Trigonal Ru3PtAl4 from first principles

The starting structure is a guess, made by putting other elements into another crystal's structure, and relaxing or resizing it with learned potentials.

Method
Structure relaxed by r2SCAN in our DFT code. Also run on that structure: the hybrid HSE06 (our DFT code). Relaxed separately: PBEsol (our DFT code) and the machine-learned potential PET-MAD-S 1.6.

Computing times, on virtual CPUs of a shared AMD EPYC server
Method | k-points | One run
r2SCAN (our DFT code) | 10×10×10 | 72 s on 1 CPU
r2SCAN (VASP) | 10×10×10 | not given
PBEsol (our DFT code) | 10×10×10 | 38 s on 1 CPU
mBEEF (VASP) | 10×10×10 | not given
r2SCAN+SOC (our DFT code) | 10×10×10 | 77 s on 2 CPUs
HSE06 (our DFT code) | 10×10×10 | 40 s on 12 CPUs
PET-MAD-S 1.6 | n/a | under 1 s on 1 CPU
PBEsol+DMFT (w2dynamics) | 10×10×10 | not given
One run is the wall time to compute the 8-atom cell from scratch, at fixed geometry with those k-points, plus any analysis of its bands, orbitals and charges, which differs between methods. DMFT's k-points and times are for primitive cells, which can have fewer atoms, and one run covers its bands and all the iterations of its loop.

HSE06 tends to make a metal's bands too wide and its moments too large, so a GGA is often nearer to measurement. The density of states is a broadened average over interpolated bands, and can be 20% or more from the value at the Fermi level itself.

Structure
The crystal is trigonal (R-3m). Its primitive cell in extended XYZ format, in Å:
8
Lattice="-4.2275 0 0 2.1137 -3.6611 0 2.1137 1.2204 6.9136" pbc="T T T"
Al 0 0 2.527
Al 0 -2.441 4.387
Al -2.114 -1.22 0.799
Al 2.114 -1.22 6.115
Ru 0 0 0
Ru 0 0 5.13
Ru 0 -2.441 1.784
Pt 2.114 -1.22 3.457

Properties
Formation energy (eV/atom): r2SCAN gives −0.909, PBEsol gives −0.815, PET-MAD-S 1.6 gives −0.897
Volume per atom (Å³): r2SCAN gives 13.38, PBEsol gives 13.30, PET-MAD-S 1.6 gives 13.40
Bulk modulus (GPa): PBEsol gives 220, PET-MAD-S 1.6 gives 202
Density of states at E_F (states/eV per atom): r2SCAN gives 0.30, HSE06 gives 0.20, PBEsol gives 0.40
Shear modulus (GPa): PBEsol gives 127, PET-MAD-S 1.6 gives 119
Debye temperature from elasticity (K): PBEsol gives 511, PET-MAD-S 1.6 gives 495
Highest phonon at Γ (cm⁻¹): PBEsol gives 344, PET-MAD-S 1.6 gives 345

It has no band gap in r2SCAN, and the states at the Fermi level are mainly Ru d. It has none in HSE06 either. Dynamical mean-field theory (PBEsol+DMFT in w2dynamics; U = 4.7 eV and J = 0.62 eV on Ru d) describes the paramagnet at 600 K. Such results depend on U and J. The paramagnet is a Fermi liquid. It has a mass enhancement of 1.1 and no large unscreened d moment.

Stability
At 0 K, PBEsol finds no imaginary vibration at the zone centre.